Relaxed structures: Fm-3m CaO(100) on F-43m AlP(100)

5 cells of CaO(100) on 4 of AlP(100), with [031] along [01-1]; the film is strained by +2.0% and +2.0% in the plane and −0.7% along its normal. The learned potential PET-MAD placed the film on the substrate, for up to three pairs of terminations. DFT then relaxed up to 6 Å on each side of the interface, with the rest of the substrate held and the rest of the film rigid, and the same atoms of each slab alone.

The interface (28 Al, 40 Ca, 40 O and 28 P atoms), relaxed in r2SCAN+rVV10:
136
Lattice="0 7.7267 0 -7.7267 0 0 0 0 50.4" pbc="T T F"
P -1.931 0.253 7.254
Al -5.791 1.935 7.281
P -1.929 3.616 7.253
P -5.794 4.116 7.254
Al -1.928 5.798 7.281
P -5.792 7.479 7.253
Al -7.725 0 8.661
Al -3.862 3.863 8.661
Al 0 3.86 8.664
Al -3.864 7.724 8.664
P -7.709 1.929 10.054
P -3.88 1.931 10.051
P -3.846 5.792 10.054
P -0.017 5.794 10.051
Al -5.792 1.932 11.429
Al -1.932 1.931 11.404
Al -5.795 5.794 11.404
Al -1.929 5.796 11.429
P -5.795 0 12.781
P -1.932 0 12.781
P -5.795 3.863 12.781
P -1.932 3.863 12.781
Al -3.863 0 14.147
Al 0 0 14.147
Al -3.863 3.863 14.147
Al 0 3.863 14.147
P -3.863 1.932 15.513
P 0 1.932 15.513
P -3.863 5.795 15.513
P 0 5.795 15.513
Al -5.795 1.932 16.879
Al -1.932 1.932 16.879
Al -5.795 5.795 16.879
Al -1.932 5.795 16.879
P -5.795 0 18.244
P -1.932 0 18.244
P -5.795 3.863 18.244
P -1.932 3.863 18.244
Al -3.85 0.042 19.615
Al 0 0.051 19.616
Al -3.861 3.824 19.613
Al -0.014 3.827 19.617
P -3.839 5.795 20.881
P -0.067 5.804 20.883
P -3.818 1.936 21.08
P -0.004 1.94 21.087
Al -5.823 5.874 22.122
Al -1.956 5.752 22.318
Al -5.763 1.987 22.443
Al -1.913 1.88 22.556
P -5.473 4.128 23.686
P -6.101 7.649 23.671
P -1.823 3.952 23.856
P -2.062 7.507 23.879
Al -7.498 4.877 24.498
Al -4.195 6.661 24.495
O -7.449 5.11 26.28
O -4.26 6.491 26.29
Ca -5.003 4.09 26.544
Ca -1.995 5.8 26.527
Ca -6.733 7.536 26.507
Ca -3.466 1.256 26.553
Ca -0.548 2.632 26.573
O -5.872 1.95 26.724
O -1.209 0.473 26.811
O -2.804 3.425 26.815
O -3.569 1.117 28.949
O -5.123 4.313 28.926
Ca -7.398 5.042 28.943
O -1.998 5.809 28.916
Ca -4.331 6.579 28.934
O -6.609 7.306 28.916
Ca -1.244 0.391 28.995
Ca -5.867 1.941 28.961
O -0.439 2.776 28.954
Ca -2.761 3.497 28.999
O -1.229 0.4 31.322
Ca -3.547 1.173 31.322
O -5.866 1.946 31.322
Ca -0.457 2.718 31.322
O -2.775 3.491 31.322
Ca -5.093 4.264 31.322
O -7.411 5.036 31.322
Ca -2.002 5.809 31.322
O -4.32 6.582 31.322
Ca -6.638 7.354 31.322
Ca -1.229 0.4 33.702
O -3.547 1.173 33.702
Ca -5.866 1.946 33.702
O -0.457 2.718 33.702
Ca -2.775 3.491 33.702
O -5.093 4.264 33.702
Ca -7.411 5.036 33.702
O -2.002 5.809 33.702
Ca -4.32 6.582 33.702
O -6.638 7.354 33.702
O -1.229 0.4 36.082
Ca -3.547 1.173 36.082
O -5.866 1.946 36.082
Ca -0.457 2.718 36.082
O -2.775 3.491 36.082
Ca -5.093 4.264 36.082
O -7.411 5.036 36.082
Ca -2.002 5.809 36.082
O -4.32 6.582 36.082
Ca -6.638 7.354 36.082
Ca -1.229 0.4 38.462
O -3.547 1.173 38.462
Ca -5.866 1.946 38.462
O -0.457 2.718 38.462
Ca -2.775 3.491 38.462
O -5.093 4.264 38.462
Ca -7.411 5.036 38.462
O -2.002 5.809 38.462
Ca -4.32 6.582 38.462
O -6.638 7.354 38.462
O -1.232 0.4 40.827
Ca -3.545 1.173 40.834
O -5.867 1.945 40.827
Ca -0.455 2.718 40.834
O -2.777 3.491 40.827
Ca -5.091 4.263 40.834
O -7.413 5.036 40.827
Ca -2 5.809 40.834
O -4.322 6.581 40.827
Ca -6.636 7.354 40.834
O -3.549 1.17 43.147
O -0.458 2.716 43.147
O -5.094 4.261 43.147
O -2.003 5.806 43.147
O -6.639 7.352 43.147
Ca -1.228 0.398 43.171
Ca -5.864 1.943 43.171
Ca -2.773 3.489 43.171
Ca -7.409 5.034 43.171
Ca -4.319 6.579 43.171

The strained slab of Fm-3m CaO(100) alone (40 Ca and 40 O atoms), relaxed in r2SCAN+rVV10:
80
Lattice="0 7.7267 0 -7.7267 0 0 0 0 30.24" pbc="T T F"
O -1.23 0.417 6.868
Ca -3.547 1.189 6.85
O -5.866 1.962 6.868
Ca -0.456 2.735 6.85
O -2.776 3.507 6.868
Ca -5.093 4.28 6.85
O -7.412 5.053 6.868
Ca -2.002 5.825 6.85
O -4.321 6.598 6.868
Ca -6.638 7.371 6.85
Ca -1.229 0.417 9.184
O -3.548 1.19 9.174
Ca -5.865 1.962 9.184
O -0.457 2.735 9.174
Ca -2.775 3.508 9.184
O -5.093 4.281 9.174
Ca -7.411 5.053 9.184
O -2.002 5.826 9.174
Ca -4.32 6.598 9.184
O -6.638 7.371 9.174
O -1.23 0.418 11.551
Ca -3.548 1.19 11.551
O -5.866 1.963 11.551
Ca -0.457 2.736 11.551
O -2.775 3.509 11.551
Ca -5.093 4.281 11.551
O -7.411 5.054 11.551
Ca -2.002 5.827 11.551
O -4.32 6.599 11.551
Ca -6.638 7.372 11.551
Ca -1.23 0.418 13.931
O -3.548 1.19 13.931
Ca -5.866 1.963 13.931
O -0.457 2.736 13.931
Ca -2.775 3.509 13.931
O -5.093 4.281 13.931
Ca -7.411 5.054 13.931
O -2.002 5.827 13.931
Ca -4.32 6.599 13.931
O -6.638 7.372 13.931
O -1.23 0.418 16.311
Ca -3.548 1.19 16.311
O -5.866 1.963 16.311
Ca -0.457 2.736 16.311
O -2.775 3.509 16.311
Ca -5.093 4.281 16.311
O -7.411 5.054 16.311
Ca -2.002 5.827 16.311
O -4.32 6.599 16.311
Ca -6.638 7.372 16.311
Ca -1.23 0.418 18.691
O -3.548 1.19 18.691
Ca -5.866 1.963 18.691
O -0.457 2.736 18.691
Ca -2.775 3.509 18.691
O -5.093 4.281 18.691
Ca -7.411 5.054 18.691
O -2.002 5.827 18.691
Ca -4.32 6.599 18.691
O -6.638 7.372 18.691
O -1.232 0.417 21.056
Ca -3.545 1.19 21.063
O -5.868 1.963 21.056
Ca -0.455 2.736 21.063
O -2.777 3.508 21.056
Ca -5.091 4.281 21.063
O -7.413 5.053 21.056
Ca -2 5.826 21.063
O -4.322 6.599 21.056
Ca -6.636 7.372 21.063
Ca -1.228 0.415 23.4
O -3.549 1.188 23.376
Ca -5.864 1.961 23.4
O -0.458 2.733 23.376
Ca -2.774 3.506 23.4
O -5.094 4.278 23.376
Ca -7.41 5.051 23.4
O -2.003 5.824 23.376
Ca -4.319 6.597 23.4
O -6.639 7.369 23.376

The interface (28 Al, 40 Ca, 40 O and 28 P atoms), relaxed in r2SCAN+rVV10:
136
Lattice="0 7.7267 0 -7.7267 0 0 0 0 53.76" pbc="T T F"
P -1.93 3.85 7.443
P -5.793 7.714 7.443
Al -4.359 0.002 9.139
Al -3.37 3.862 9.135
Al -0.495 3.865 9.139
Al -7.234 7.725 9.135
P -7.725 1.931 10.407
P -3.867 1.934 10.41
P -3.861 5.794 10.407
P -0.004 5.797 10.41
Al -1.93 1.899 11.786
Al -5.795 1.963 11.79
Al -5.793 5.763 11.786
Al -1.932 5.826 11.79
P -1.931 3.861 13.127
P -5.794 7.724 13.127
P -1.932 0 13.166
P -5.795 3.864 13.166
Al -3.863 0 14.507
Al 0 0 14.507
Al -3.863 3.863 14.507
Al 0 3.863 14.507
P -3.863 1.932 15.873
P 0 1.932 15.873
P -3.863 5.795 15.873
P 0 5.795 15.873
Al -5.795 1.932 17.239
Al -1.932 1.932 17.239
Al -5.795 5.795 17.239
Al -1.932 5.795 17.239
P -5.795 0 18.605
P -1.932 0 18.605
P -5.795 3.863 18.605
P -1.932 3.863 18.605
Al -3.863 0 19.971
Al 0 0 19.971
Al -3.863 3.863 19.971
Al 0 3.863 19.971
P -7.692 1.928 21.342
P -3.905 1.93 21.331
P -7.717 5.794 21.34
P -3.91 5.791 21.368
Al -1.944 1.909 22.628
Al -1.93 5.79 22.676
Al -5.79 1.919 22.784
Al -5.847 5.786 22.794
P -1.932 0.006 24.008
P -1.896 3.825 23.974
P -5.857 3.842 24.206
P -5.864 7.724 24.207
Al -3.794 4.282 25.19
Al -3.831 7.218 25.218
Al -0.135 0.613 25.405
Al -0.127 3.183 25.39
P -3.237 5.724 26.771
P -0.7 1.893 27.268
O -0.848 1.841 29.004
Ca -6.163 1.031 29.118
Ca -3.277 2.682 29.134
Ca -0.036 4.267 29.145
Ca -1.718 7.127 29.088
O -3.952 0.369 29.249
O -5.501 3.393 29.247
Ca -4.778 5.701 29.177
O -7.055 6.482 29.219
O -2.35 4.878 29.335
Ca -3.95 0.297 31.518
O -6.313 1.075 31.489
Ca -0.874 1.839 31.522
O -3.166 2.604 31.503
Ca -5.52 3.383 31.526
O -0.091 4.131 31.502
Ca -2.423 4.918 31.547
O -4.744 5.713 31.53
Ca -7.066 6.496 31.518
O -1.639 7.281 31.482
O -3.972 0.291 33.885
Ca -6.29 1.063 33.885
O -0.882 1.836 33.885
Ca -3.2 2.609 33.885
O -5.518 3.381 33.885
Ca -0.109 4.154 33.885
O -2.427 4.927 33.885
Ca -4.745 5.699 33.885
O -7.063 6.472 33.885
Ca -1.654 7.245 33.885
Ca -3.972 0.291 36.264
O -6.29 1.063 36.264
Ca -0.882 1.836 36.264
O -3.2 2.609 36.264
Ca -5.518 3.381 36.264
O -0.109 4.154 36.264
Ca -2.427 4.927 36.264
O -4.745 5.699 36.264
Ca -7.063 6.472 36.264
O -1.654 7.245 36.264
O -3.972 0.291 38.645
Ca -6.29 1.063 38.645
O -0.882 1.836 38.645
Ca -3.2 2.609 38.645
O -5.518 3.381 38.645
Ca -0.109 4.154 38.645
O -2.427 4.927 38.645
Ca -4.745 5.699 38.645
O -7.063 6.472 38.645
Ca -1.654 7.245 38.645
Ca -3.972 0.291 41.025
O -6.29 1.063 41.025
Ca -0.882 1.836 41.025
O -3.2 2.609 41.025
Ca -5.518 3.381 41.025
O -0.109 4.154 41.025
Ca -2.427 4.927 41.025
O -4.745 5.699 41.025
Ca -7.063 6.472 41.025
O -1.654 7.245 41.025
O -3.974 0.29 43.39
Ca -6.288 1.063 43.397
O -0.884 1.835 43.39
Ca -3.197 2.608 43.397
O -5.52 3.381 43.39
Ca -0.107 4.154 43.397
O -2.429 4.926 43.39
Ca -4.743 5.699 43.397
O -7.065 6.472 43.39
Ca -1.652 7.244 43.397
Ca -3.971 0.288 45.734
O -6.291 1.061 45.71
Ca -0.88 1.833 45.734
O -3.201 2.606 45.71
Ca -5.516 3.379 45.734
O -0.11 4.151 45.71
Ca -2.426 4.924 45.734
O -4.746 5.697 45.71
Ca -7.062 6.469 45.734
O -1.655 7.242 45.71
